Relaxed structures from a DFT study of an O vacancy in a stack of monoclinic ZrO2(010) between TiN(001) electrodes with 5.5 more O per nm²

They can include metastable forms and reference structures, such as a clean host or a free molecule. Learned potentials proposed many of the starting structures, and made any amorphous part.

A periodic cell (N60O123Ti60Zr56, net moment 0.4 μB), relaxed in HSE06:
299
Lattice="10.6607 0 0 3.6445 10.1684 0 0.5174 -0.2549 30.6042" pbc="T T T"
Ti 4.971 3.648 0.025
Ti 3.354 6.177 0.019
Ti 12.132 8.571 0.007
Ti 8.298 9.228 0.035
Ti 9.857 6.651 0.097
Ti 5.807 7.699 0.057
N 6.133 9.854 0.12
N 8.919 0.432 0.214
N 4.835 1.319 0.172
N 11.176 2.304 0.15
N 7.192 3.056 0.196
N 3.035 3.938 0.223
N 5.387 5.64 0.212
N 11.941 6.414 0.164
N 3.657 8.167 0.215
N 10.214 8.955 0.241
N 9.54 4.708 0.273
N 7.838 7.247 0.255
N 0.348 0.101 2.237
Ti 8.951 0.526 2.218
N 6.862 0.944 2.208
Ti 4.791 1.351 2.198
N 2.717 1.776 2.203
Ti 11.284 2.158 2.151
N 9.234 2.612 2.22
N 5.092 3.491 2.176
N 11.639 4.309 2.173
N 7.474 5.163 2.239
N 3.35 6.054 2.189
N 9.888 6.831 2.225
N 5.74 7.738 2.204
Ti 3.671 8.248 2.235
N 12.267 8.557 2.198
N 8.132 9.398 2.163
Ti 6.056 9.923 2.214
Ti 7.193 3.028 2.253
Ti 2.996 3.813 2.264
Ti 9.578 4.679 2.303
Ti 5.385 5.605 2.305
Ti 11.959 6.435 2.285
Ti 7.832 7.271 2.314
Ti 10.203 9.006 2.298
N 8.927 0.519 4.345
N 4.785 1.36 4.323
Ti 2.721 1.763 4.334
N 11.324 2.2 4.318
N 7.176 3.057 4.329
Ti 5.095 3.479 4.322
N 3.039 3.895 4.329
Ti 11.652 4.284 4.309
Ti 7.476 5.159 4.348
Ti 3.355 6.037 4.304
N 11.945 6.427 4.341
Ti 9.88 6.846 4.346
Ti 5.735 7.732 4.323
N 3.665 8.153 4.344
Ti 8.135 9.412 4.283
N 6.048 9.84 4.327
Ti 0.31 0.112 4.392
Ti 6.882 0.943 4.369
Ti 9.249 2.614 4.361
N 9.564 4.728 4.355
N 5.42 5.61 4.353
N 7.807 7.285 4.369
Ti 12.256 8.577 4.354
N 10.194 8.978 4.356
Ti 8.907 0.572 6.44
Ti 4.775 1.316 6.442
N 2.733 1.772 6.421
Ti 7.199 3.057 6.402
N 5.115 3.494 6.447
Ti 3.013 3.89 6.404
Ti 9.6 4.691 6.408
Ti 5.381 5.655 6.4
Ti 11.988 6.399 6.395
Ti 7.785 7.33 6.416
Ti 3.677 8.119 6.428
Ti 10.136 8.995 6.418
N 0.306 0.108 6.502
N 6.851 0.954 6.501
Ti 11.329 2.232 6.455
N 9.254 2.62 6.511
N 11.648 4.311 6.508
N 7.486 5.172 6.466
N 3.353 6.032 6.487
N 9.88 6.838 6.479
N 5.717 7.739 6.504
N 12.257 8.573 6.495
N 8.11 9.41 6.471
Ti 6.076 9.837 6.461
N 4.827 1.477 8.396
N 11.406 2.17 8.439
N 3.096 3.824 8.413
N 9.541 4.746 8.444
N 5.426 5.608 8.442
N 11.928 6.488 8.412
N 10.167 8.945 8.449
N 5.9 9.874 8.424
N 7.167 3.065 8.494
Ti 5.071 3.544 8.547
N 7.863 7.285 8.504
Ti 0.292 0.218 8.62
N 8.879 0.561 8.592
Ti 6.889 1.079 8.623
Ti 9.93 6.667 8.583
N 3.636 8.138 8.563
Ti 12.242 8.482 8.63
Ti 7.426 5.161 8.677
Ti 5.631 7.756 8.762
Ti 11.777 4.234 8.902
Ti 3.33 5.999 8.904
Ti 2.914 1.576 9.014
Ti 9.31 2.707 8.968
Ti 8.334 9.118 8.997
O 3.766 0.284 10.223
O 2.093 5.104 10.319
O 10.651 3.555 10.441
O 5.053 3.439 10.546
O 7.462 5.085 10.519
O 10.162 6.241 10.519
O 6.053 8.072 10.501
O 11.976 8.617 10.539
O 10.686 0.606 10.591
O 6.75 0.87 10.591
O 2.474 2.402 10.674
O 4.26 6.147 10.705
O 8.997 8.57 10.772
O 8.507 2.558 10.953
Zr 8.742 0.352 11.386
Zr 9.118 4.657 11.483
Zr 3.522 4.458 11.562
Zr 6.409 2.548 11.805
Zr 11.502 2.13 11.851
Zr 10.573 7.621 11.898
Zr 7.931 9.79 11.944
Zr 5.262 7.232 12.13
O 4.844 1.34 12.787
O 9.988 1.123 12.924
O 9.167 6.263 12.861
O 12.057 8.926 12.986
O 2.25 3.624 13.061
O 10.31 3.633 13.067
O 4.978 3.736 13.146
O 7.649 3.721 13.104
O 3.668 6.145 13.132
O 4.208 8.694 13.074
O 2.111 1.055 13.2
O 7.421 1.136 13.172
O 6.789 8.647 13.16
O 9.431 8.819 13.245
O 6.437 6.198 13.402
O 11.734 6.37 13.452
Zr 13.339 7.66 13.974
Zr 3.61 2.333 14.106
Zr 8.899 2.321 14.137
Zr 8.074 7.299 14.205
Zr 11.473 4.608 14.416
Zr 6.256 4.547 14.604
Zr 5.409 9.692 14.564
Zr 10.755 9.712 14.618
O 3.46 0.643 15.32
O 8.748 0.641 15.387
O 7.924 5.669 15.422
O 10.172 3.236 15.63
O 3.918 8.356 15.612
O 4.849 3.161 15.685
O 7.495 3.188 15.732
O 2.227 3.643 15.672
O 6.587 8.326 15.739
O 9.281 8.288 15.718
O 11.963 8.303 15.656
O 6.113 0.612 16.016
O 0.812 0.681 15.979
O 5.161 5.692 15.971
O 10.716 5.694 16.023
Zr 8.953 4.581 16.799
Zr 8.049 9.682 16.776
Zr 13.404 9.71 16.762
Zr 3.723 4.492 16.929
Zr 6.25 2.271 17.214
Zr 11.549 2.334 17.215
Zr 5.336 7.394 17.179
Zr 10.686 7.394 17.202
O 3.524 6.327 17.775
O 4.508 1.229 17.935
O 9.874 1.255 17.924
O 8.992 6.306 17.917
O 12.136 8.774 18.216
O 2.344 3.63 18.284
O 5.008 3.688 18.325
O 7.679 3.674 18.273
O 10.35 3.7 18.317
O 4.138 8.749 18.301
O 6.802 8.761 18.263
O 9.461 8.78 18.336
O 1.824 1.199 18.644
O 6.262 6.293 18.639
O 7.184 1.206 18.658
O 11.609 6.325 18.703
Zr 3.533 2.243 19.43
Zr 8.886 2.293 19.404
Zr 8.019 7.388 19.379
Zr 13.333 7.388 19.376
Zr 11.591 4.601 19.843
Zr 5.389 9.651 19.833
Zr 10.726 9.666 19.836
Zr 6.282 4.602 19.863
O 3.459 0.55 20.539
O 8.808 0.574 20.525
O 2.684 5.644 20.477
O 7.982 5.656 20.511
O 3.953 8.281 20.849
O 2.149 3.2 20.947
O 4.817 3.196 20.857
O 10.138 3.207 20.857
O 6.616 8.265 20.932
O 9.284 8.27 20.865
O 11.956 8.274 20.908
O 7.486 3.204 20.966
O 0.794 0.585 21.256
O 6.138 0.572 21.269
O 5.33 5.647 21.305
O 10.653 5.647 21.305
Zr 3.6 4.568 22.011
Zr 8.93 4.568 22.033
Zr 8.069 9.642 22.019
Zr 13.412 9.671 21.999
Zr 11.529 2.31 22.447
Zr 10.688 7.377 22.436
Zr 6.204 2.294 22.454
Zr 5.364 7.368 22.465
O 4.503 1.2 23.133
O 3.63 6.292 23.129
O 8.958 6.303 23.135
O 9.822 1.212 23.173
O 12.121 8.759 23.448
O 2.325 3.693 23.487
O 4.996 3.67 23.547
O 7.671 3.681 23.54
O 10.324 3.695 23.527
O 6.797 8.728 23.478
O 4.121 8.751 23.517
O 9.46 8.758 23.517
O 1.838 1.207 23.808
O 7.176 1.233 23.867
O 6.28 6.276 23.931
O 11.638 6.296 23.885
Zr 3.522 2.286 24.599
Zr 7.99 7.33 24.62
Zr 13.321 7.345 24.603
Zr 8.895 2.31 24.657
Zr 5.336 9.71 25.043
Zr 10.71 9.689 24.985
Zr 6.277 4.549 25.131
Zr 11.603 4.615 25.109
O 3.359 0.588 25.721
O 7.932 5.688 25.825
O 8.669 0.666 25.853
O 2.622 5.668 25.863
O 3.87 8.281 26.044
O 4.817 3.127 26.085
O 2.185 3.163 26.146
O 10.2 3.271 26.053
O 9.247 8.261 26.065
O 11.914 8.362 26.084
O 6.526 8.323 26.201
O 5.917 0.522 26.336
O 11.28 0.655 26.318
O 7.506 3.215 26.31
O 10.581 5.808 26.435
O 5.208 5.588 26.482
Zr 7.967 9.612 27.184
Zr 13.347 9.648 27.243
Zr 3.614 4.412 27.327
Zr 9.089 4.657 27.312
Zr 6.173 2.112 27.581
Zr 5.127 7.315 27.562
Zr 10.617 7.633 27.634
Zr 11.567 2.246 27.666
O 4.43 1.063 28.375
O 4.227 8.934 28.462
O 10.042 3.313 28.596
O 2.058 3.792 28.644
O 12.265 8.406 28.646
O 2.05 0.869 28.733
O 7.398 1.018 28.728
O 10.193 0.959 28.677
O 5.227 3.491 28.717
O 3.898 5.992 28.677
O 9.152 8.744 28.654
O 7.796 4.823 28.803
O 10.167 6.165 28.843
O 6.545 7.572 28.843
Ti 0.692 -0.078 29.945
Ti 3.397 1.163 30.07
Ti 9.79 2.496 30.312
Ti 7.372 0.819 30.51
Ti 12.316 4.036 30.559
Ti 7.928 4.915 30.571

A periodic cell (N60O123Ti60Zr56, net moment 1 μB), relaxed in HSE06:
299
Lattice="10.6607 0 0 3.6445 10.1684 0 0.5174 -0.2549 30.6042" pbc="T T T"
Ti 4.976 3.65 0.014
Ti 3.357 6.179 0.009
Ti 8.299 9.225 0.016
Ti 9.861 6.657 0.091
Ti 5.813 7.699 0.054
N 6.145 9.855 0.119
N 8.919 0.424 0.212
N 4.842 1.323 0.174
N 11.171 2.312 0.152
N 7.196 3.06 0.196
N 3.038 3.932 0.223
N 5.388 5.642 0.212
N 11.946 6.415 0.165
N 3.663 8.158 0.219
N 10.218 8.951 0.243
N 9.543 4.711 0.272
N 7.841 7.25 0.255
Ti 11.284 2.161 2.149
N 0.356 0.098 2.24
Ti 8.951 0.521 2.213
N 6.864 0.945 2.208
Ti 4.799 1.356 2.196
N 2.723 1.775 2.209
N 9.236 2.614 2.22
N 5.098 3.489 2.18
N 11.641 4.311 2.175
N 7.48 5.164 2.241
N 3.352 6.053 2.19
N 9.893 6.832 2.228
N 5.744 7.74 2.207
Ti 3.672 8.246 2.228
N 12.272 8.555 2.203
N 8.135 9.401 2.169
Ti 6.059 9.925 2.207
Ti 7.202 3.03 2.254
Ti 2.995 3.814 2.263
Ti 9.59 4.681 2.304
Ti 5.383 5.604 2.306
Ti 11.968 6.436 2.285
Ti 7.834 7.27 2.316
Ti 10.21 9.003 2.3
N 8.932 0.517 4.345
N 4.79 1.358 4.327
Ti 2.72 1.763 4.34
N 11.328 2.198 4.319
N 7.179 3.056 4.33
Ti 5.093 3.482 4.325
N 3.046 3.894 4.332
Ti 11.662 4.274 4.312
Ti 7.473 5.166 4.348
Ti 3.37 6.03 4.304
N 11.95 6.425 4.338
Ti 9.876 6.852 4.348
Ti 5.75 7.731 4.322
N 3.67 8.151 4.348
Ti 8.145 9.407 4.291
N 6.052 9.838 4.332
Ti 0.312 0.115 4.389
Ti 6.887 0.935 4.365
Ti 9.26 2.604 4.359
N 9.569 4.727 4.353
N 5.427 5.61 4.354
N 7.813 7.286 4.372
Ti 12.255 8.585 4.36
N 10.198 8.977 4.358
Ti 8.907 0.568 6.441
N 2.736 1.772 6.428
Ti 7.216 3.052 6.401
N 5.125 3.492 6.446
Ti 3.016 3.892 6.413
Ti 9.609 4.689 6.399
Ti 5.387 5.655 6.403
Ti 11.998 6.398 6.393
Ti 7.797 7.324 6.423
Ti 3.682 8.115 6.437
Ti 10.145 8.987 6.424
N 0.308 0.104 6.502
N 6.857 0.948 6.503
Ti 4.786 1.316 6.453
Ti 11.321 2.229 6.462
N 9.258 2.618 6.501
N 11.652 4.309 6.503
N 7.502 5.166 6.467
N 3.359 6.031 6.484
N 9.891 6.831 6.486
N 5.724 7.74 6.506
N 12.265 8.566 6.502
N 8.114 9.41 6.468
Ti 6.082 9.836 6.483
N 4.831 1.494 8.398
N 11.362 2.183 8.444
N 3.108 3.851 8.414
N 5.433 5.609 8.436
N 11.956 6.462 8.418
N 5.888 9.887 8.43
N 7.193 3.057 8.501
N 9.566 4.703 8.454
N 7.871 7.269 8.508
N 10.182 8.928 8.459
N 8.887 0.585 8.588
Ti 6.899 1.066 8.646
Ti 5.094 3.535 8.554
Ti 9.954 6.655 8.614
N 3.644 8.118 8.565
Ti 12.243 8.479 8.649
Ti 0.28 0.21 8.666
Ti 7.444 5.16 8.693
Ti 5.644 7.748 8.772
Ti 11.763 4.24 8.922
Ti 3.326 5.998 8.911
Ti 2.925 1.564 9.028
Ti 9.309 2.729 8.991
Ti 8.358 9.085 9.038
O 3.783 0.279 10.218
O 2.103 5.097 10.325
O 5.07 3.442 10.539
O 10.655 3.553 10.451
O 7.486 5.084 10.516
O 10.175 6.236 10.52
O 6.059 8.084 10.498
O 11.993 8.616 10.546
O 10.694 0.581 10.6
O 6.762 0.861 10.583
O 4.263 6.152 10.648
O 2.47 2.389 10.662
O 8.986 8.558 10.774
O 8.521 2.555 10.925
Zr 8.753 0.33 11.427
Zr 9.136 4.654 11.521
Zr 3.541 4.459 11.573
Zr 6.412 2.538 11.824
Zr 11.521 2.14 11.896
Zr 10.601 7.601 11.945
Zr 7.919 9.78 11.956
Zr 5.251 7.232 12.131
O 4.858 1.322 12.783
O 9.137 6.277 12.848
O 10.006 1.126 12.933
O 3.681 6.092 13.04
O 12.064 8.893 13.018
O 7.447 1.131 13.149
O 2.279 3.595 13.062
O 10.343 3.639 13.079
O 5.002 3.709 13.134
O 7.667 3.717 13.093
O 4.194 8.627 13.132
O 2.118 1.017 13.182
O 6.777 8.63 13.152
O 9.428 8.821 13.243
O 6.42 6.192 13.398
O 11.691 6.358 13.37
Zr 13.318 7.516 14.036
Zr 3.605 2.305 14.116
Zr 8.917 2.336 14.152
Zr 8.06 7.303 14.213
Zr 11.536 4.626 14.498
Zr 6.244 4.552 14.61
Zr 5.384 9.658 14.574
Zr 10.764 9.714 14.62
O 3.458 0.608 15.301
O 8.745 0.652 15.384
O 7.92 5.665 15.412
O 10.156 3.24 15.646
O 4.813 3.181 15.668
O 7.475 3.189 15.725
O 2.175 3.424 15.703
O 3.908 8.326 15.654
O 6.58 8.31 15.736
O 9.273 8.287 15.717
O 11.937 8.32 15.678
O 6.1 0.624 16.006
O 0.799 0.655 15.98
O 5.184 5.69 15.989
O 10.685 5.694 16.03
Zr 3.634 4.535 16.84
Zr 8.937 4.583 16.8
Zr 8.045 9.68 16.768
Zr 13.394 9.703 16.76
Zr 6.217 2.289 17.214
Zr 11.544 2.329 17.203
Zr 5.322 7.392 17.193
Zr 10.684 7.4 17.208
O 3.56 6.322 17.841
O 4.493 1.231 17.925
O 9.853 1.248 17.924
O 8.986 6.309 17.922
O 12.129 8.777 18.232
O 2.324 3.664 18.277
O 4.978 3.706 18.305
O 7.659 3.682 18.271
O 10.332 3.699 18.319
O 4.131 8.766 18.318
O 6.795 8.767 18.262
O 9.458 8.782 18.335
O 1.822 1.214 18.643
O 7.161 1.218 18.66
O 6.272 6.303 18.65
O 11.61 6.326 18.699
Zr 3.527 2.275 19.4
Zr 8.875 2.295 19.389
Zr 8.012 7.389 19.375
Zr 13.335 7.391 19.376
Zr 6.259 4.603 19.841
Zr 11.58 4.603 19.834
Zr 5.389 9.668 19.827
Zr 10.719 9.674 19.83
O 3.46 0.571 20.53
O 8.798 0.582 20.525
O 2.657 5.658 20.503
O 7.968 5.662 20.515
O 2.138 3.207 20.943
O 4.805 3.205 20.854
O 10.125 3.211 20.858
O 3.949 8.287 20.861
O 6.61 8.281 20.934
O 9.277 8.279 20.867
O 11.945 8.286 20.919
O 7.47 3.212 20.964
O 0.786 0.593 21.256
O 6.132 0.578 21.274
O 5.314 5.657 21.299
O 10.634 5.656 21.299
Zr 3.589 4.579 22
Zr 8.915 4.576 22.016
Zr 8.058 9.657 22.003
Zr 13.402 9.677 21.99
Zr 6.196 2.304 22.443
Zr 11.521 2.319 22.436
Zr 10.678 7.383 22.426
Zr 5.354 7.377 22.454
O 4.495 1.209 23.133
O 3.628 6.296 23.138
O 8.951 6.307 23.136
O 9.816 1.217 23.173
O 2.317 3.7 23.488
O 7.664 3.689 23.54
O 10.319 3.699 23.527
O 6.789 8.738 23.479
O 4.114 8.758 23.52
O 9.454 8.763 23.519
O 12.116 8.767 23.455
O 4.991 3.676 23.55
O 1.831 1.216 23.808
O 7.17 1.243 23.867
O 6.277 6.283 23.928
O 11.634 6.303 23.883
Zr 3.518 2.292 24.587
Zr 8.891 2.314 24.641
Zr 7.986 7.337 24.605
Zr 13.317 7.352 24.593
Zr 5.333 9.716 25.032
Zr 10.706 9.695 24.973
Zr 6.272 4.558 25.119
Zr 11.595 4.618 25.095
O 3.353 0.596 25.723
O 7.922 5.698 25.825
O 8.664 0.675 25.853
O 2.612 5.674 25.868
O 3.863 8.287 26.046
O 4.81 3.134 26.087
O 2.176 3.171 26.145
O 10.194 3.273 26.051
O 9.238 8.266 26.066
O 11.907 8.372 26.088
O 6.517 8.334 26.205
O 5.912 0.527 26.334
O 11.276 0.657 26.32
O 7.501 3.227 26.314
O 10.569 5.811 26.432
O 5.199 5.596 26.479
Zr 7.961 9.619 27.171
Zr 13.341 9.656 27.231
Zr 3.601 4.426 27.306
Zr 9.075 4.657 27.293
Zr 6.174 2.119 27.569
Zr 5.124 7.322 27.554
Zr 10.61 7.633 27.62
Zr 11.56 2.253 27.654
O 4.427 1.064 28.379
O 4.218 8.937 28.466
O 10.04 3.321 28.593
O 2.056 3.796 28.644
O 12.26 8.409 28.646
O 2.044 0.879 28.735
O 7.394 1.023 28.728
O 10.189 0.965 28.674
O 5.238 3.489 28.724
O 3.897 5.995 28.678
O 9.148 8.748 28.657
O 7.801 4.833 28.805
O 10.176 6.174 28.848
O 6.539 7.572 28.844
Ti 0.688 -0.064 29.927
Ti 3.408 1.167 30.061
Ti 9.789 2.517 30.308
Ti 7.373 0.824 30.507
Ti 12.321 4.033 30.546
Ti 7.931 4.921 30.569
Ti 12.646 8.318 30.589
